Relaxed structures from a DFT study of Ir(CH3NC(CH3)NCH2) adsorbed on Ir(111)

They can include metastable forms and reference structures, such as a clean host or a free molecule. Learned potentials proposed many of the starting structures, and made any amorphous part.

A slab (C4H8Ir97N2), relaxed in rev-vdW-DF2 with the first 64 atoms held:
111
Lattice="10.9144 0 0 -5.4572 9.4522 0 0 0 30" pbc="T T F"
Ir 1.364 0.788 6
Ir 4.093 0.788 6
Ir 6.822 0.788 6
Ir 9.55 0.788 6
Ir 0 3.151 6
Ir 2.729 3.151 6
Ir 5.457 3.151 6
Ir 8.186 3.151 6
Ir -1.364 5.514 6
Ir 1.364 5.514 6
Ir 4.093 5.514 6
Ir 6.822 5.514 6
Ir -2.729 7.877 6
Ir 0 7.877 6
Ir 2.729 7.877 6
Ir 5.457 7.877 6
Ir 0 0 8.228
Ir 2.729 0 8.228
Ir 5.457 0 8.228
Ir 8.186 0 8.228
Ir -1.364 2.363 8.228
Ir 1.364 2.363 8.228
Ir 4.093 2.363 8.228
Ir 6.822 2.363 8.228
Ir -2.729 4.726 8.228
Ir 0 4.726 8.228
Ir 2.729 4.726 8.228
Ir 5.457 4.726 8.228
Ir -4.093 7.089 8.228
Ir -1.364 7.089 8.228
Ir 1.364 7.089 8.228
Ir 4.093 7.089 8.228
Ir 0 1.575 10.456
Ir 2.729 1.575 10.456
Ir 5.457 1.575 10.456
Ir 8.186 1.575 10.456
Ir -1.364 3.938 10.456
Ir 1.364 3.938 10.456
Ir 4.093 3.938 10.456
Ir 6.822 3.938 10.456
Ir -2.729 6.301 10.456
Ir 0 6.301 10.456
Ir 2.729 6.301 10.456
Ir 5.457 6.301 10.456
Ir -4.093 8.665 10.456
Ir -1.364 8.665 10.456
Ir 1.364 8.665 10.456
Ir 4.093 8.665 10.456
Ir 1.364 0.788 12.684
Ir 4.093 0.788 12.684
Ir 6.822 0.788 12.684
Ir 9.55 0.788 12.684
Ir 0 3.151 12.684
Ir 2.729 3.151 12.684
Ir 5.457 3.151 12.684
Ir 8.186 3.151 12.684
Ir -1.364 5.514 12.684
Ir 1.364 5.514 12.684
Ir 4.093 5.514 12.684
Ir 6.822 5.514 12.684
Ir -2.729 7.877 12.684
Ir 0 7.877 12.684
Ir 2.729 7.877 12.684
Ir 5.457 7.877 12.684
Ir 2.744 0.002 14.915
Ir -1.368 2.371 14.89
Ir 1.378 2.36 14.905
Ir 4.095 2.354 14.904
Ir 6.813 2.362 14.913
Ir -2.727 4.738 14.899
Ir 0.002 4.726 14.887
Ir 2.742 4.714 14.908
Ir 5.457 4.711 14.919
Ir -4.073 7.083 14.913
Ir -1.364 7.098 14.914
Ir 1.365 7.092 14.899
Ir 4.102 7.083 14.895
Ir -5.453 9.445 14.887
Ir -0.017 9.446 14.939
Ir 2.731 9.45 14.888
Ir 2.614 1.543 17.116
Ir 5.615 1.525 17.125
Ir -0.016 1.575 17.071
Ir 8.224 1.577 17.074
Ir -1.354 3.94 17.075
Ir 1.342 3.95 17.076
Ir 6.861 3.957 17.084
Ir 0.049 6.279 17.064
Ir 2.749 6.298 17.086
Ir 5.46 6.293 17.089
Ir 1.408 8.638 17.083
Ir -4.142 8.676 17.06
Ir 4.098 8.655 17.081
Ir 4.102 4.011 17.166
Ir -2.706 6.322 17.196
Ir -1.367 8.667 17.223
Ir 4.125 2.113 18.932
C -2.314 6.876 19.189
N -1.77 8.245 19.195
H -1.579 6.164 19.599
H -3.26 6.821 19.75
C -1.689 8.92 20.339
N 4.044 0.797 20.41
H -1.859 7.105 21.507
H 4.419 2.493 21.576
C -1.93 8.188 21.637
C 4.251 1.414 21.724
H -2.932 8.422 22.033
H 5.141 1.008 22.232
H 3.374 1.302 22.381
H -1.196 8.488 22.395

A slab (C4H8Ir97N2), relaxed in rev-vdW-DF2 with the first 64 atoms held:
111
Lattice="10.9144 0 0 -5.4572 9.4522 0 0 0 30" pbc="T T F"
Ir 1.364 0.788 6
Ir 4.093 0.788 6
Ir 6.822 0.788 6
Ir 9.55 0.788 6
Ir 0 3.151 6
Ir 2.729 3.151 6
Ir 5.457 3.151 6
Ir 8.186 3.151 6
Ir -1.364 5.514 6
Ir 1.364 5.514 6
Ir 4.093 5.514 6
Ir 6.822 5.514 6
Ir -2.729 7.877 6
Ir 0 7.877 6
Ir 2.729 7.877 6
Ir 5.457 7.877 6
Ir 0 0 8.228
Ir 2.729 0 8.228
Ir 5.457 0 8.228
Ir 8.186 0 8.228
Ir -1.364 2.363 8.228
Ir 1.364 2.363 8.228
Ir 4.093 2.363 8.228
Ir 6.822 2.363 8.228
Ir -2.729 4.726 8.228
Ir 0 4.726 8.228
Ir 2.729 4.726 8.228
Ir 5.457 4.726 8.228
Ir -4.093 7.089 8.228
Ir -1.364 7.089 8.228
Ir 1.364 7.089 8.228
Ir 4.093 7.089 8.228
Ir 0 1.575 10.456
Ir 2.729 1.575 10.456
Ir 5.457 1.575 10.456
Ir 8.186 1.575 10.456
Ir -1.364 3.938 10.456
Ir 1.364 3.938 10.456
Ir 4.093 3.938 10.456
Ir 6.822 3.938 10.456
Ir -2.729 6.301 10.456
Ir 0 6.301 10.456
Ir 2.729 6.301 10.456
Ir 5.457 6.301 10.456
Ir -4.093 8.665 10.456
Ir -1.364 8.665 10.456
Ir 1.364 8.665 10.456
Ir 4.093 8.665 10.456
Ir 1.364 0.788 12.684
Ir 4.093 0.788 12.684
Ir 6.822 0.788 12.684
Ir 9.55 0.788 12.684
Ir 0 3.151 12.684
Ir 2.729 3.151 12.684
Ir 5.457 3.151 12.684
Ir 8.186 3.151 12.684
Ir -1.364 5.514 12.684
Ir 1.364 5.514 12.684
Ir 4.093 5.514 12.684
Ir 6.822 5.514 12.684
Ir -2.729 7.877 12.684
Ir 0 7.877 12.684
Ir 2.729 7.877 12.684
Ir 5.457 7.877 12.684
Ir 8.198 0.008 14.885
Ir -1.364 2.365 14.924
Ir 1.37 2.351 14.896
Ir 4.098 2.351 14.895
Ir 6.837 2.372 14.909
Ir -2.725 4.736 14.932
Ir -0.004 4.724 14.896
Ir 2.73 4.722 14.888
Ir 5.474 4.726 14.896
Ir -4.086 7.085 14.915
Ir -1.387 7.068 14.928
Ir 1.361 7.088 14.889
Ir 4.101 7.09 14.889
Ir -5.45 9.444 14.909
Ir -2.737 9.429 14.909
Ir 0.003 9.447 14.895
Ir 0.055 1.538 17.089
Ir 5.447 1.546 17.083
Ir 2.748 1.571 17.077
Ir -1.244 3.912 17.138
Ir 1.387 3.935 17.071
Ir 4.089 3.928 17.07
Ir 6.725 3.924 17.135
Ir 0.035 6.288 17.076
Ir 2.726 6.302 17.073
Ir 5.405 6.28 17.058
Ir -1.31 8.672 17.061
Ir 1.393 8.673 17.073
Ir 4.088 8.664 17.073
Ir 8.207 1.547 17.198
Ir -2.722 6.299 17.243
Ir -4.064 8.645 17.188
Ir 8.191 3.48 19.018
N -3.114 6.77 19.206
C -3.687 8.124 19.184
H -2.979 8.86 19.602
H -4.64 8.157 19.736
C -3.006 6.135 20.372
N -2.735 4.811 20.474
H -2.92 7.965 21.513
H 8.621 3.137 21.645
C -3.238 6.924 21.638
C 8.432 4.212 21.789
H 6.604 6.93 21.895
H -1.59 4.643 22.27
H 7.567 4.308 22.464
H -2.692 6.498 22.485

A slab (C4H8Ir97N2), relaxed in rev-vdW-DF2 with the first 64 atoms held:
111
Lattice="10.9144 0 0 -5.4572 9.4522 0 0 0 30" pbc="T T F"
Ir 1.364 0.788 6
Ir 4.093 0.788 6
Ir 6.822 0.788 6
Ir 9.55 0.788 6
Ir 0 3.151 6
Ir 2.729 3.151 6
Ir 5.457 3.151 6
Ir 8.186 3.151 6
Ir -1.364 5.514 6
Ir 1.364 5.514 6
Ir 4.093 5.514 6
Ir 6.822 5.514 6
Ir -2.729 7.877 6
Ir 0 7.877 6
Ir 2.729 7.877 6
Ir 5.457 7.877 6
Ir 0 0 8.228
Ir 2.729 0 8.228
Ir 5.457 0 8.228
Ir 8.186 0 8.228
Ir -1.364 2.363 8.228
Ir 1.364 2.363 8.228
Ir 4.093 2.363 8.228
Ir 6.822 2.363 8.228
Ir -2.729 4.726 8.228
Ir 0 4.726 8.228
Ir 2.729 4.726 8.228
Ir 5.457 4.726 8.228
Ir -4.093 7.089 8.228
Ir -1.364 7.089 8.228
Ir 1.364 7.089 8.228
Ir 4.093 7.089 8.228
Ir 0 1.575 10.456
Ir 2.729 1.575 10.456
Ir 5.457 1.575 10.456
Ir 8.186 1.575 10.456
Ir -1.364 3.938 10.456
Ir 1.364 3.938 10.456
Ir 4.093 3.938 10.456
Ir 6.822 3.938 10.456
Ir -2.729 6.301 10.456
Ir 0 6.301 10.456
Ir 2.729 6.301 10.456
Ir 5.457 6.301 10.456
Ir -4.093 8.665 10.456
Ir -1.364 8.665 10.456
Ir 1.364 8.665 10.456
Ir 4.093 8.665 10.456
Ir 1.364 0.788 12.684
Ir 4.093 0.788 12.684
Ir 6.822 0.788 12.684
Ir 9.55 0.788 12.684
Ir 0 3.151 12.684
Ir 2.729 3.151 12.684
Ir 5.457 3.151 12.684
Ir 8.186 3.151 12.684
Ir -1.364 5.514 12.684
Ir 1.364 5.514 12.684
Ir 4.093 5.514 12.684
Ir 6.822 5.514 12.684
Ir -2.729 7.877 12.684
Ir 0 7.877 12.684
Ir 2.729 7.877 12.684
Ir 5.457 7.877 12.684
Ir 0.002 0.014 14.91
Ir 8.191 0.016 14.914
Ir 1.357 2.356 14.896
Ir 4.102 2.359 14.892
Ir 6.835 2.373 14.894
Ir -2.713 4.727 14.931
Ir -0.005 4.72 14.908
Ir 2.729 4.723 14.883
Ir 5.465 4.728 14.887
Ir -4.094 7.09 14.891
Ir -1.365 7.079 14.909
Ir 1.348 7.074 14.937
Ir 4.094 7.101 14.897
Ir -2.721 9.443 14.89
Ir 0.005 9.443 14.895
Ir -1.363 2.383 14.964
Ir 0.137 1.493 17.124
Ir 2.772 1.565 17.079
Ir 5.47 1.563 17.083
Ir 1.456 3.915 17.057
Ir 4.112 3.936 17.082
Ir 6.782 3.933 17.075
Ir 2.763 6.288 17.082
Ir 5.461 6.29 17.076
Ir -4.067 8.643 17.073
Ir 1.364 8.649 17.087
Ir 4.101 8.641 17.087
Ir -1.347 8.686 17.077
Ir 8.1 1.505 17.157
Ir -1.351 3.993 17.204
Ir -2.766 6.33 17.156
Ir 0.048 6.28 17.159
N -0.893 5.29 18.816
Ir -1.225 2.212 18.998
C -2.128 6.044 19.123
H -1.906 6.989 19.643
H -2.822 5.416 19.705
C -0.152 4.795 19.91
N -0.215 3.515 20.193
H 0.446 6.797 20.35
H 1.736 5.593 20.521
C 0.661 5.777 20.691
H 1.723 3.16 20.968
C 0.669 2.985 21.239
H 0.506 1.904 21.322
H 0.47 5.693 21.772
H 0.46 3.453 22.213
